Relaxed structures from a DFT study of a vacancy of Hf in HfSiO4 (I41/amd)

They can include metastable forms and reference structures, such as a clean host or a free molecule. Learned potentials proposed many of the starting structures, and made any amorphous part.

A periodic cell (Hf29O120Si30), relaxed in HSE06:
179
Lattice="9.8718 3.2906 8.9562 3.2906 -9.8718 -8.9562 -3.2906 9.8718 -8.9562" pbc="T T T"
O -0.043 0.206 -16.599
Si 0.089 1.467 -15.679
O 1.221 -1.759 -15.198
O 1.231 1.528 -14.521
Hf 3.294 1.649 -14.113
O 3.307 -0.446 -13.765
O 0.026 3.722 -13.09
Si 3.304 -1.652 -12.685
Hf 0.006 1.645 -12.69
O 2.082 -4.91 -12.264
O 4.491 1.627 -12.248
O 2.071 1.652 -12.235
O 2.084 -1.622 -11.62
O 4.514 -1.622 -11.607
Si 3.295 -4.929 -11.17
Si 3.284 1.655 -11.169
Hf 0.005 4.947 -11.192
O -0.007 0.436 -10.785
O 6.612 0.417 -10.779
O 6.56 2.817 -10.795
O -0.015 2.864 -10.775
O 3.318 -3.649 -10.152
O 3.287 0.445 -10.099
O 3.28 2.87 -10.106
O 3.258 -6.044 -10.045
Hf 3.298 -1.63 -9.701
Si -0.004 1.646 -9.705
Si 6.594 1.627 -9.7
Hf 3.263 4.948 -9.684
O 1.195 -1.644 -9.312
O 5.387 -1.635 -9.287
O -1.232 4.946 -9.273
O 1.18 4.929 -9.277
O 5.286 4.911 -9.244
O 5.414 -4.906 -8.612
O 1.205 1.647 -8.623
O 5.371 1.633 -8.64
O 7.789 1.653 -8.6
O -1.247 8.279 -8.616
Hf 3.323 -4.945 -8.313
Si 6.597 -1.635 -8.211
Hf 3.294 1.652 -8.215
Si -0.02 4.932 -8.186
Si 6.566 4.932 -8.229
O 3.919 -7.189 -7.799
O 3.296 -2.871 -7.826
O 3.289 -0.44 -7.791
O 3.263 3.724 -7.783
O 3.243 6.153 -7.784
O 6.611 -2.842 -7.13
O 6.592 -0.429 -7.129
O -0.014 3.716 -7.102
O 6.582 3.729 -7.124
O -0.013 6.149 -7.12
O 6.547 6.143 -7.133
Hf 6.6 -4.899 -6.679
Si 3.303 -1.671 -6.736
Hf 0.002 1.631 -6.719
Hf 6.586 1.653 -6.726
Si 3.278 4.936 -6.71
Hf -0.007 8.233 -6.712
O 2.128 -5.069 -6.361
O 4.52 1.644 -6.356
O 4.54 -4.927 -6.289
O 2.088 1.674 -6.297
O 2.074 8.228 -6.313
O 4.499 8.241 -6.315
O 8.644 1.505 -6.24
O 2.087 -1.677 -5.667
O 4.511 -1.682 -5.656
O 4.504 4.963 -5.651
O 8.702 5.042 -5.738
O 8.671 -1.684 -5.625
O 2.073 4.914 -5.623
Si 3.332 1.648 -5.263
Hf 6.59 4.947 -5.258
Si 3.308 -4.962 -5.245
Hf 6.58 -1.636 -5.221
Si 9.869 1.59 -5.185
Hf -0.007 4.92 -5.182
Si 3.29 8.223 -5.237
O 0.121 0.397 -4.89
O 6.6 -3.71 -4.788
O 6.554 0.434 -4.794
O 6.606 2.862 -4.812
O 0.028 7.002 -4.797
O 6.589 7.017 -4.796
O 6.588 -6.139 -4.741
O -0.11 2.8 -4.715
O 3.256 -3.737 -4.17
O 3.392 0.419 -4.212
O 9.836 2.838 -4.156
O 3.419 2.872 -4.207
O 3.299 7.016 -4.153
O 3.281 9.429 -4.158
O 10.015 -3.78 -4.084
O 9.881 0.403 -4.092
Hf 3.27 -1.654 -3.753
Si 6.596 -4.913 -3.697
Hf 9.88 -1.677 -3.703
Si 0.171 1.539 -3.732
Si 6.608 1.653 -3.734
Hf 3.292 4.942 -3.735
Si 6.596 8.249 -3.745
O 1.181 -1.579 -3.368
O 5.349 -1.649 -3.317
O 7.781 -1.642 -3.311
O 1.21 4.929 -3.316
O 5.38 4.947 -3.33
O 7.803 4.939 -3.347
O 1.425 1.682 -2.805
O 5.391 8.293 -2.654
O 5.367 -4.895 -2.637
O 7.801 -4.911 -2.615
O 7.805 1.643 -2.646
O 5.412 1.664 -2.626
O 7.786 8.28 -2.636
Hf 3.338 1.664 -2.361
Si 6.593 4.947 -2.261
Si 6.561 -1.639 -2.242
Hf 9.884 1.635 -2.241
Hf 3.29 8.228 -2.246
Hf 9.872 -4.969 -2.131
O 3.29 3.737 -1.852
O 9.843 -2.853 -1.829
O 3.255 -2.837 -1.828
O 3.223 -0.411 -1.846
O 9.868 -0.436 -1.804
O 3.321 6.156 -1.824
O 6.548 -0.416 -1.174
O 6.587 3.736 -1.176
O 6.596 6.169 -1.184
O 6.556 -2.838 -1.15
O 6.559 10.676 -1.135
Si 3.246 -1.613 -0.754
Hf 6.572 1.65 -0.752
Si 3.314 4.934 -0.753
Hf 6.583 8.218 -0.764
Si 9.863 -1.655 -0.739
O 10.973 -4.907 -0.398
O 4.106 1.665 -0.37
O 8.621 1.639 -0.337
O 4.523 8.239 -0.333
O 8.64 -1.651 0.328
O 4.465 -1.623 0.323
O 11.067 -1.641 0.344
O 1.565 2.048 0.256
O 4.528 4.928 0.327
O 8.654 4.93 0.326
Hf 6.559 -1.651 0.737
Si 9.857 1.634 0.715
Hf 6.582 4.928 0.753
Si 3.107 1.744 0.884
Hf 6.562 11.453 0.866
O 6.486 0.442 1.113
O 6.476 2.839 1.123
O 6.577 9.381 1.14
O 6.59 6.989 1.151
O 9.872 0.421 1.786
O 9.864 2.849 1.778
O 3.201 0.463 1.86
O 3.372 2.901 1.96
Hf 9.887 -1.669 2.22
Si 6.527 1.634 2.214
Si 6.584 8.184 2.246
O 7.801 4.873 2.646
O 5.393 4.977 2.691
O 7.778 1.641 3.224
O 5.355 1.606 3.331
O 7.793 8.206 3.321
Hf 9.865 1.621 3.646
Si 6.616 4.91 3.759
O 9.931 -0.447 4.098
O 6.569 3.682 4.803
Hf 6.554 1.629 5.201
O 8.623 1.546 5.484
O 8.829 4.287 6.301
Si 9.774 1.807 6.568
O 9.467 3.347 7.198

A periodic cell (Hf29O120Si30, charge -1, net moment 1 μB), relaxed in HSE06:
179
Lattice="9.8718 3.2906 8.9562 3.2906 -9.8718 -8.9562 -3.2906 9.8718 -8.9562" pbc="T T T"
O -0.003 0.295 -16.614
Si -0.001 1.612 -15.709
O 1.221 -1.74 -15.195
O 1.207 1.591 -14.573
Hf 3.249 1.638 -14.155
O 3.289 -0.447 -13.774
O -0.013 3.734 -13.097
Si 3.299 -1.649 -12.684
Hf -0.014 1.641 -12.716
O 2.084 -4.923 -12.279
O 2.062 1.642 -12.259
O 4.476 1.618 -12.27
O 2.08 -1.624 -11.624
O 4.517 -1.612 -11.619
Si 3.301 -4.933 -11.18
Si 3.273 1.634 -11.183
Hf -0.001 4.944 -11.199
O -0.006 0.435 -10.78
O 6.607 0.415 -10.773
O 6.543 2.813 -10.798
O -0.014 2.868 -10.776
O 3.309 -3.642 -10.2
O 3.292 -6.076 -10.088
O 3.279 0.429 -10.104
O 3.273 2.851 -10.115
Hf 3.298 -1.668 -9.691
Si -0.005 1.648 -9.709
Si 6.587 1.628 -9.696
Hf 3.261 4.929 -9.693
O 1.209 -1.652 -9.305
O 5.389 -1.642 -9.288
O -1.233 4.95 -9.27
O 1.181 4.928 -9.283
O 5.276 4.925 -9.239
O 5.397 -4.916 -8.601
O 1.202 1.644 -8.621
O 5.363 1.626 -8.636
O 7.781 1.672 -8.594
O -1.233 8.267 -8.587
Hf 3.289 -5.071 -8.278
Si 6.592 -1.639 -8.205
Hf 3.288 1.63 -8.21
Si -0.018 4.926 -8.191
Si 6.562 4.934 -8.224
Hf 9.853 1.667 -8.072
O 3.297 -2.883 -7.828
O 3.288 -0.447 -7.778
O 3.261 3.712 -7.787
O 3.243 6.142 -7.786
O 3.337 -6.917 -7.576
O 6.607 -2.848 -7.125
O 6.586 -0.431 -7.128
O -0.012 3.712 -7.11
O 6.56 3.727 -7.125
O -0.006 6.137 -7.119
O 6.571 6.138 -7.117
Hf 6.567 -4.913 -6.7
Si 3.3 -1.695 -6.736
Hf -0.006 1.627 -6.725
Hf 6.574 1.657 -6.72
Si 3.278 4.925 -6.714
Hf 0.002 8.205 -6.702
O 2.059 -4.899 -6.271
O 4.508 1.637 -6.341
O 2.081 1.668 -6.276
O 2.078 8.214 -6.303
O 4.503 8.221 -6.307
O 4.542 -4.877 -6.245
O 8.646 1.554 -6.239
O 2.087 -1.684 -5.655
O 4.508 -1.69 -5.647
O 8.667 -1.67 -5.629
O 2.07 4.905 -5.63
O 8.659 4.9 -5.625
O 4.496 4.957 -5.647
Si 3.291 -4.927 -5.232
Hf 6.577 -1.645 -5.218
Si 3.326 1.644 -5.233
Si 9.871 1.605 -5.179
Hf -0.009 4.912 -5.186
Hf 6.592 4.939 -5.233
Si 3.295 8.215 -5.231
O 0.078 0.396 -4.903
O 6.589 -6.154 -4.792
O 6.611 -3.72 -4.786
O 6.567 0.427 -4.801
O 6.584 2.855 -4.811
O 0.026 7.001 -4.796
O 6.58 7.018 -4.775
O -0.137 2.804 -4.74
O 3.402 0.412 -4.186
O 3.427 2.872 -4.183
O 3.28 9.428 -4.158
O 9.995 -3.774 -4.095
O 3.276 -3.724 -4.124
O 9.873 0.403 -4.101
O 9.866 2.833 -4.131
O 3.302 7.01 -4.144
Si 0.157 1.547 -3.758
Si 6.594 -4.94 -3.718
Hf 9.882 -1.674 -3.709
Hf 3.273 -1.646 -3.747
Si 6.598 1.644 -3.736
Hf 3.289 4.928 -3.738
Si 6.581 8.254 -3.73
O 1.181 -1.554 -3.359
O 7.782 -1.654 -3.314
O 5.35 -1.647 -3.308
O 1.214 4.918 -3.334
O 5.366 4.946 -3.309
O 7.79 4.947 -3.309
O 1.45 1.678 -2.904
O 5.366 -4.931 -2.654
O 7.808 1.645 -2.661
O 7.795 -4.947 -2.628
O 5.403 1.65 -2.643
O 5.38 8.294 -2.633
O 7.774 8.299 -2.624
Hf 3.322 1.661 -2.284
Si 6.569 -1.651 -2.239
Hf 9.888 1.637 -2.236
Si 6.578 4.956 -2.238
Hf 3.283 8.225 -2.24
Hf 9.866 -4.97 -2.134
O 9.843 -2.857 -1.833
O 3.251 -2.833 -1.818
O 3.239 -0.396 -1.783
O 9.87 -0.444 -1.809
O 3.292 3.712 -1.798
O 3.302 6.144 -1.822
O 6.558 -2.86 -1.159
O 6.574 -0.436 -1.167
O 6.586 3.746 -1.159
O 6.579 6.183 -1.167
O 6.565 10.73 -1.114
Hf 6.595 1.646 -0.763
Si 9.863 -1.66 -0.739
Si 3.253 -1.631 -0.729
Si 3.297 4.939 -0.735
Hf 6.578 8.236 -0.747
O 10.953 -4.93 -0.409
O 2.065 1.595 -0.291
O 4.519 1.647 -0.323
O 8.654 1.633 -0.344
O 4.517 8.237 -0.325
O 4.482 -1.653 0.331
O 8.64 -1.666 0.326
O 11.058 -1.644 0.347
O 4.519 4.942 0.334
O 8.654 4.941 0.326
Hf 6.574 -1.657 0.743
Si 9.871 1.629 0.719
Si 3.364 1.645 0.79
Hf 6.578 4.931 0.759
O 6.555 0.425 1.142
O 6.55 2.851 1.145
O 6.569 9.416 1.138
O 6.587 7.01 1.154
O 3.309 0.422 1.827
O 9.86 0.422 1.797
O 9.868 2.846 1.779
O 3.287 2.868 1.823
Hf 9.894 -1.665 2.235
Si 6.551 1.636 2.218
Si 6.579 8.215 2.24
O 7.79 4.893 2.642
O 5.378 4.961 2.682
O 5.342 1.632 3.301
O 7.775 1.64 3.261
O 7.791 8.224 3.313
Hf 9.862 1.619 3.656
Si 6.601 4.913 3.752
O 9.877 -0.433 4.128
O 6.568 3.687 4.801
Hf 6.542 1.632 5.196
O 8.615 1.569 5.507
O 8.829 4.32 6.299
Si 9.773 1.841 6.578
O 9.474 3.387 7.195

A periodic cell (Hf29O120Si30, charge -2), relaxed in HSE06:
179
Lattice="9.8718 3.2906 8.9562 3.2906 -9.8718 -8.9562 -3.2906 9.8718 -8.9562" pbc="T T T"
O -0.041 0.189 -16.467
Si 0.086 1.488 -15.635
O 1.242 -1.749 -15.204
O 1.241 1.576 -14.494
Hf 3.31 1.652 -14.104
O 3.308 -0.436 -13.753
O 0.048 3.718 -13.087
Si 3.301 -1.648 -12.684
Hf 0.009 1.644 -12.676
O 2.078 -4.928 -12.277
O 2.083 1.647 -12.224
O 4.508 1.634 -12.243
O 2.079 -1.615 -11.617
O 4.509 -1.622 -11.605
Si 3.284 -4.928 -11.177
Si 3.301 1.656 -11.165
Hf 0.01 4.933 -11.196
O -0.012 0.429 -10.781
O 6.592 0.42 -10.779
O -0.001 2.849 -10.771
O 6.58 2.834 -10.795
O 3.294 -3.642 -10.16
O 3.296 0.444 -10.098
O 3.283 2.868 -10.101
O 3.273 -6.027 -10.033
Hf 3.287 -1.627 -9.7
Si -0.004 1.636 -9.693
Si 6.581 1.639 -9.708
Hf 3.301 4.95 -9.701
O 1.187 -1.633 -9.295
O 5.369 -1.645 -9.284
O -1.207 4.924 -9.291
O 1.206 4.937 -9.292
O 5.27 4.917 -9.186
O 5.406 -4.903 -8.612
O 1.209 1.634 -8.623
O 7.767 1.597 -8.611
O 5.36 1.655 -8.646
O -1.192 8.198 -8.615
Hf 3.314 -4.943 -8.311
Si 6.582 -1.642 -8.213
Hf 3.294 1.655 -8.208
Si 0.001 4.933 -8.208
Si 6.564 4.932 -8.215
O 3.892 -7.182 -7.781
O 3.283 -2.871 -7.819
O 3.294 -0.442 -7.791
O 3.249 3.721 -7.773
O 3.244 6.162 -7.777
O 6.603 -2.848 -7.131
O 6.558 -0.437 -7.13
O -0.006 3.716 -7.139
O 6.595 3.728 -7.103
O 0.017 6.141 -7.129
O 6.548 6.147 -7.119
Hf 6.599 -4.905 -6.684
Si 3.295 -1.668 -6.731
Hf 0.003 1.642 -6.684
Hf 6.609 1.646 -6.724
Si 3.28 4.941 -6.713
Hf -0.03 8.222 -6.712
O 2.125 -5.068 -6.352
O 4.538 -4.928 -6.289
O 2.098 1.633 -6.316
O 4.522 1.647 -6.344
O 2.07 8.246 -6.306
O 4.494 8.241 -6.308
O 8.618 1.513 -6.246
O 2.08 -1.661 -5.66
O 4.506 -1.688 -5.654
O 8.702 5.079 -5.698
O 8.654 -1.611 -5.65
O 2.079 4.934 -5.625
O 4.502 4.956 -5.648
Si 3.324 1.639 -5.265
Hf 6.59 4.94 -5.253
Si 3.311 -4.969 -5.242
Hf 6.583 -1.633 -5.223
Si 9.865 1.606 -5.232
Hf -0.005 4.916 -5.21
Si 3.283 8.235 -5.229
O 6.615 -3.709 -4.794
O 0.048 0.43 -4.83
O 6.529 0.431 -4.786
O 0.043 2.848 -4.828
O 6.586 2.86 -4.792
O 0.028 7.008 -4.794
O 6.582 7.005 -4.821
O 6.605 -6.133 -4.745
O 3.258 -3.742 -4.174
O 9.82 -3.693 -4.188
O 3.373 0.413 -4.208
O 9.834 2.849 -4.17
O 3.373 2.863 -4.206
O 3.276 7.018 -4.158
O 9.877 0.428 -4.107
O 3.299 9.439 -4.147
Si 6.626 -4.909 -3.691
Hf 3.271 -1.664 -3.749
Hf 9.871 -1.664 -3.728
Si 0.026 1.638 -3.694
Si 6.573 1.648 -3.72
Hf 3.278 4.942 -3.739
Si 6.592 8.211 -3.739
O 1.208 -1.673 -3.351
O 5.354 -1.657 -3.315
O 7.779 -1.615 -3.315
O 1.204 4.94 -3.315
O 5.37 4.936 -3.324
O 7.797 4.926 -3.336
O 1.338 1.645 -2.786
O 5.377 -4.897 -2.651
O 5.368 8.182 -2.68
O 7.809 8.172 -2.673
O 7.816 -4.907 -2.604
O 7.784 1.637 -2.639
O 5.377 1.655 -2.614
Hf 3.25 1.647 -2.369
Hf 9.872 1.637 -2.255
Si 6.583 4.923 -2.254
Hf 10.013 -4.932 -2.158
Si 6.567 -1.634 -2.242
Hf 3.297 8.227 -2.245
O 3.241 -0.431 -1.856
O 3.259 3.729 -1.858
O 3.29 -2.854 -1.834
O 9.841 -2.829 -1.835
O 9.868 -0.416 -1.8
O 3.299 6.147 -1.831
O 6.578 10.182 -1.266
O 6.551 -0.414 -1.17
O 6.575 3.705 -1.177
O 6.592 6.123 -1.164
O 6.571 -2.831 -1.15
Si 3.282 -1.629 -0.761
Si 3.299 4.926 -0.761
Hf 6.586 8.208 -0.751
Si 9.864 -1.642 -0.741
Hf 6.566 1.647 -0.744
O 4.056 1.655 -0.376
O 10.996 -4.908 -0.349
O 8.619 1.645 -0.322
O 4.499 8.213 -0.337
O 4.499 -1.611 0.313
O 8.644 -1.638 0.332
O 11.065 -1.63 0.347
O 1.531 2.045 0.276
O 4.517 4.913 0.311
O 8.65 4.918 0.331
Hf 6.564 -1.65 0.747
Si 9.852 1.643 0.742
Hf 6.574 11.543 0.652
Hf 6.579 4.942 0.756
Si 3.076 1.736 0.889
O 6.508 0.447 1.13
O 6.496 2.84 1.139
O 6.586 9.421 1.122
O 6.577 7.004 1.174
O 9.867 0.429 1.814
O 9.859 2.855 1.813
O 3.184 0.457 1.865
O 3.361 2.895 1.959
Hf 9.881 -1.66 2.234
Si 6.545 1.639 2.236
Si 6.579 8.242 2.229
O 5.379 4.947 2.641
O 7.79 4.914 2.658
O 5.362 1.598 3.334
O 7.786 1.641 3.273
O 7.79 8.235 3.308
Hf 9.869 1.658 3.729
Si 6.578 4.935 3.748
O 9.903 -0.454 4.131
O 6.52 3.688 4.765
Hf 6.598 1.663 5.227
O 8.67 1.625 5.601
O 8.545 4.932 6.066
Si 9.875 1.613 6.714
O 9.884 2.723 7.838

A periodic cell (Hf29O120Si30, charge -3, net moment 1 μB), relaxed in HSE06:
179
Lattice="9.8718 3.2906 8.9562 3.2906 -9.8718 -8.9562 -3.2906 9.8718 -8.9562" pbc="T T T"
O 0.027 0.306 -16.503
Si 0.005 1.643 -15.668
O 1.242 -1.718 -15.203
O 1.219 1.644 -14.538
Hf 3.265 1.646 -14.141
O 3.292 -0.433 -13.765
O 0.007 3.732 -13.095
Si 3.295 -1.641 -12.683
Hf -0.01 1.643 -12.699
O 2.081 -4.94 -12.29
O 4.493 1.626 -12.264
O 2.076 1.641 -12.245
O 2.073 -1.607 -11.622
O 4.512 -1.607 -11.618
Si 3.29 -4.927 -11.184
Si 3.291 1.639 -11.177
Hf 0.003 4.934 -11.201
O -0.012 0.431 -10.774
O 6.59 0.42 -10.773
O 6.556 2.831 -10.798
O 0.001 2.856 -10.771
O 3.283 -3.625 -10.215
O 3.308 -6.047 -10.07
O 3.291 0.432 -10.101
O 3.28 2.852 -10.108
Hf 3.286 -1.66 -9.691
Si -0.005 1.642 -9.697
Si 6.578 1.642 -9.705
Hf 3.299 4.936 -9.707
O 1.201 -1.639 -9.288
O 5.372 -1.649 -9.285
O -1.209 4.933 -9.288
O 1.206 4.939 -9.296
O 5.258 4.938 -9.176
O 5.39 -4.908 -8.596
O 1.208 1.634 -8.622
O 5.358 1.648 -8.637
O 7.769 1.626 -8.611
O -1.191 8.192 -8.597
Hf 3.282 -5.061 -8.271
Si 6.579 -1.643 -8.207
Hf 3.29 1.638 -8.202
Si 0.002 4.93 -8.212
Si 6.56 4.937 -8.21
O 3.286 -2.879 -7.822
O 3.295 -0.446 -7.777
O 3.247 3.713 -7.776
O 3.24 6.156 -7.777
O 3.319 -6.89 -7.544
O 6.6 -2.848 -7.123
O 6.558 -0.434 -7.13
O -0.003 3.715 -7.146
O 6.573 3.728 -7.104
O 0.02 6.134 -7.127
O 6.575 6.145 -7.105
Hf 6.568 -4.914 -6.701
Si 3.293 -1.688 -6.731
Hf -0.004 1.639 -6.691
Hf 6.6 1.655 -6.718
Si 3.279 4.934 -6.716
Hf -0.022 8.198 -6.703
O 2.052 -4.882 -6.253
O 2.093 1.632 -6.299
O 4.513 1.645 -6.326
O 8.629 1.585 -6.255
O 2.073 8.237 -6.296
O 4.496 8.223 -6.299
O 4.541 -4.867 -6.241
O 2.083 -1.667 -5.648
O 4.503 -1.69 -5.645
O 8.652 -1.6 -5.65
O 2.075 4.927 -5.63
O 8.662 4.935 -5.591
O 4.494 4.952 -5.643
Si 3.293 -4.928 -5.226
Hf 6.582 -1.639 -5.22
Si 3.315 1.637 -5.236
Si 9.869 1.629 -5.226
Hf -0.008 4.909 -5.211
Hf 6.594 4.935 -5.229
Si 3.286 8.23 -5.222
O 6.606 -6.144 -4.79
O 6.625 -3.715 -4.788
O 0.016 0.429 -4.847
O 6.549 0.43 -4.798
O 0.015 2.849 -4.847
O 6.569 2.856 -4.794
O 0.024 7.01 -4.792
O 6.572 7.008 -4.803
O 9.809 -3.688 -4.194
O 3.372 0.41 -4.182
O 3.369 2.865 -4.179
O 3.284 -3.726 -4.123
O 9.868 0.431 -4.12
O 9.863 2.846 -4.144
O 3.276 7.013 -4.15
O 3.297 9.439 -4.145
Si 6.624 -4.931 -3.709
Hf 3.274 -1.655 -3.742
Hf 9.874 -1.659 -3.732
Si 0.011 1.639 -3.716
Si 6.566 1.643 -3.724
Hf 3.275 4.931 -3.741
Si 6.576 8.217 -3.725
O 1.209 -1.655 -3.34
O 5.356 -1.648 -3.307
O 7.78 -1.623 -3.316
O 1.208 4.93 -3.333
O 5.354 4.933 -3.302
O 7.783 4.937 -3.297
O 1.351 1.638 -2.871
O 5.377 -4.93 -2.665
O 7.786 1.642 -2.654
O 5.356 8.178 -2.662
O 7.798 8.189 -2.663
O 7.812 -4.937 -2.616
O 5.365 1.644 -2.64
Hf 3.229 1.641 -2.296
Hf 10.008 -4.934 -2.163
Si 6.573 -1.641 -2.237
Hf 9.874 1.642 -2.248
Si 6.568 4.935 -2.23
Hf 3.29 8.225 -2.238
O 3.288 -2.846 -1.822
O 9.842 -2.832 -1.837
O 3.26 -0.412 -1.793
O 9.871 -0.422 -1.807
O 3.259 3.696 -1.793
O 3.278 6.131 -1.83
O 6.57 10.2 -1.262
O 6.569 -2.848 -1.158
O 6.575 -0.429 -1.161
O 6.575 3.719 -1.158
O 6.575 6.14 -1.147
Hf 6.58 1.647 -0.752
Si 3.286 -1.643 -0.737
Si 9.863 -1.644 -0.741
Si 3.282 4.93 -0.74
Hf 6.58 8.234 -0.737
O 10.974 -4.939 -0.363
O 4.512 1.644 -0.31
O 8.65 1.642 -0.33
O 2.044 1.652 -0.269
O 4.494 8.212 -0.33
O 4.509 -1.637 0.326
O 8.643 -1.65 0.329
O 4.508 4.932 0.319
O 8.652 4.934 0.332
O 11.055 -1.627 0.352
Si 9.864 1.64 0.746
Hf 6.576 11.637 0.683
Hf 6.577 -1.651 0.753
Si 3.357 1.645 0.797
Hf 6.576 4.947 0.762
O 6.577 9.456 1.131
O 6.578 0.432 1.161
O 6.572 2.855 1.165
O 6.576 7.024 1.179
O 3.282 0.419 1.824
O 9.853 0.434 1.827
O 3.293 2.868 1.833
O 9.865 2.855 1.813
Hf 9.888 -1.652 2.25
Si 6.57 1.642 2.241
Si 6.575 8.268 2.227
O 5.365 4.938 2.636
O 7.78 4.933 2.657
O 5.348 1.621 3.303
O 7.783 1.642 3.31
O 7.789 8.251 3.304
Hf 9.867 1.657 3.739
Si 6.564 4.939 3.742
O 9.848 -0.437 4.163
O 6.514 3.693 4.762
Hf 6.586 1.666 5.225
O 8.662 1.649 5.621
O 8.54 4.932 6.061
Si 9.873 1.629 6.725
O 9.901 2.751 7.838

A periodic cell (Hf29O120Si30, charge -4), relaxed in HSE06:
179
Lattice="9.8718 3.2906 8.9562 3.2906 -9.8718 -8.9562 -3.2906 9.8718 -8.9562" pbc="T T T"
O -0.004 0.306 -16.501
Si 0 1.646 -15.676
O 1.238 -1.708 -15.211
O 1.212 1.646 -14.547
Hf 3.276 1.649 -14.185
O 3.292 -0.428 -13.766
O 0.009 3.735 -13.104
Si 3.292 -1.635 -12.687
Hf 0 1.646 -12.708
O 2.081 -4.927 -12.302
O 2.078 1.645 -12.254
O 4.5 1.629 -12.272
O 2.07 -1.603 -11.626
O 4.512 -1.597 -11.623
Si 3.289 -4.916 -11.196
Si 3.295 1.643 -11.19
Hf 0.006 4.938 -11.21
O -0.008 0.433 -10.778
O 6.591 0.424 -10.776
O 6.557 2.834 -10.799
O 0.007 2.859 -10.778
O 3.292 -3.614 -10.229
O 3.285 -6.036 -10.084
O 3.293 0.438 -10.108
O 3.284 2.855 -10.116
Hf 3.289 -1.653 -9.697
Si 0 1.646 -9.704
Si 6.579 1.644 -9.706
Hf 3.299 4.936 -9.71
O 1.208 -1.638 -9.292
O 5.373 -1.638 -9.288
O -1.209 4.931 -9.292
O 1.209 4.94 -9.3
O 5.26 4.938 -9.178
O 5.395 -4.911 -8.61
O 1.213 1.639 -8.63
O 5.358 1.65 -8.639
O 7.767 1.623 -8.61
O -1.188 8.204 -8.609
Hf 3.292 -5.068 -8.285
Si 6.581 -1.644 -8.209
Hf 3.291 1.64 -8.198
Si 0.003 4.941 -8.218
Si 6.562 4.936 -8.212
O 3.292 -2.879 -7.832
O 3.295 -0.445 -7.782
O 3.249 3.717 -7.781
O 3.243 6.159 -7.784
O 3.294 -6.885 -7.545
O 0.001 3.724 -7.153
O 6.603 -2.853 -7.131
O 6.558 -0.435 -7.131
O 6.573 3.727 -7.106
O 0.017 6.147 -7.136
O 6.581 6.146 -7.111
Hf 6.571 -4.941 -6.711
Si 3.295 -1.691 -6.737
Hf 0 1.646 -6.699
Hf 6.591 1.653 -6.711
Si 3.281 4.939 -6.72
Hf -0.022 8.234 -6.712
O 2.052 -4.871 -6.255
O 2.088 1.637 -6.303
O 4.502 1.647 -6.325
O 2.078 8.241 -6.3
O 4.503 8.214 -6.3
O 4.543 -4.868 -6.249
O 8.618 1.58 -6.249
O 2.081 -1.673 -5.661
O 4.508 -1.695 -5.656
O 8.653 -1.593 -5.656
O 4.499 4.96 -5.653
O 2.074 4.939 -5.642
O 8.659 4.937 -5.591
Si 3.297 -4.92 -5.232
Hf 6.581 -1.644 -5.226
Si 3.304 1.64 -5.22
Si 9.865 1.632 -5.232
Hf -0.003 4.923 -5.223
Hf 6.595 4.935 -5.229
Si 3.29 8.228 -5.226
O -0.001 0.434 -4.861
O 0 2.859 -4.861
O 6.61 -6.143 -4.791
O 6.631 -3.717 -4.795
O 6.53 0.428 -4.795
O 6.552 2.855 -4.791
O 0.022 7.019 -4.798
O 6.579 7.011 -4.81
O 9.805 -3.682 -4.202
O 3.357 0.393 -4.202
O 3.354 2.884 -4.197
O 3.277 7.015 -4.151
O 3.304 9.44 -4.151
O 3.29 -3.723 -4.126
O 9.872 0.434 -4.126
O 9.861 2.848 -4.148
Si 6.627 -4.93 -3.715
Hf 9.878 -1.654 -3.74
Hf 3.284 -1.634 -3.74
Si 0 1.646 -3.732
Si 6.534 1.641 -3.714
Hf 3.284 4.916 -3.74
Si 6.579 8.219 -3.731
O 1.209 -1.652 -3.346
O 5.372 -1.667 -3.32
O 7.79 -1.622 -3.32
O 1.208 4.937 -3.341
O 7.793 4.939 -3.298
O 5.371 4.955 -3.315
O 1.34 1.642 -2.907
O 5.381 -4.93 -2.67
O 7.78 1.641 -2.67
O 5.359 8.181 -2.667
O 7.801 8.186 -2.67
O 7.815 -4.933 -2.62
O 5.346 1.645 -2.62
Hf 9.865 1.645 -2.254
Hf 10.005 -4.933 -2.167
Si 6.581 -1.644 -2.242
Hf 3.157 1.645 -2.167
Si 6.576 4.941 -2.234
Hf 3.29 8.228 -2.245
O 3.287 -2.867 -1.813
O 9.848 -2.83 -1.842
O 3.314 -0.458 -1.842
O 9.875 -0.421 -1.813
O 3.314 3.749 -1.843
O 3.28 6.159 -1.82
O 6.579 10.197 -1.273
O 6.575 -2.852 -1.164
O 6.587 -0.437 -1.164
O 6.587 3.729 -1.16
O 6.578 6.146 -1.152
Hf 6.571 1.648 -0.754
Si 3.293 -1.646 -0.746
Si 9.869 -1.643 -0.746
Si 3.292 4.94 -0.749
Hf 6.582 8.237 -0.741
O 10.973 -4.94 -0.368
O 2.188 1.651 -0.368
O 8.662 1.644 -0.344
O 4.498 8.221 -0.331
O 4.611 1.645 -0.222
O 8.649 -1.655 0.325
O 4.513 -1.634 0.325
O 11.059 -1.62 0.347
O 4.513 4.934 0.318
O 8.658 4.944 0.327
Hf 6.581 -1.644 0.75
Si 3.309 1.647 0.744
Si 9.868 1.642 0.738
Hf 6.579 11.652 0.671
Hf 6.58 4.943 0.758
O 6.579 9.462 1.124
O 6.628 0.425 1.172
O 6.622 2.866 1.175
O 6.576 7.028 1.174
O 3.29 0.438 1.846
O 9.854 0.437 1.82
O 9.87 2.859 1.803
O 3.298 2.856 1.851
Hf 9.893 -1.65 2.244
Si 6.59 1.644 2.236
Si 6.576 8.274 2.219
O 5.369 4.937 2.631
O 7.783 4.947 2.653
O 5.372 1.624 3.303
O 7.797 1.645 3.314
O 7.789 8.257 3.296
Hf 9.874 1.661 3.734
Si 6.566 4.943 3.737
O 9.849 -0.435 4.158
O 6.517 3.699 4.759
Hf 6.587 1.668 5.217
O 8.663 1.647 5.615
O 8.531 4.941 6.05
Si 9.872 1.628 6.716
O 9.876 2.748 7.828
